Relaxed crystal structures

ZnSnSbP (I212121), relaxed in r2SCAN+rVV10:
{"group": "I2_12_12_1", "cell": {"a": 5.959, "b": 5.918, "c": 12.003}, "sites": [["Zn", "4c", 0, 0.25, 0.3541], ["Sn", "4c", 0, 0.25, 0.8677], ["P", "4a", 0.2366, 0, 0.25], ["Sb", "4b", 0.25, 0.5395, 0]]}
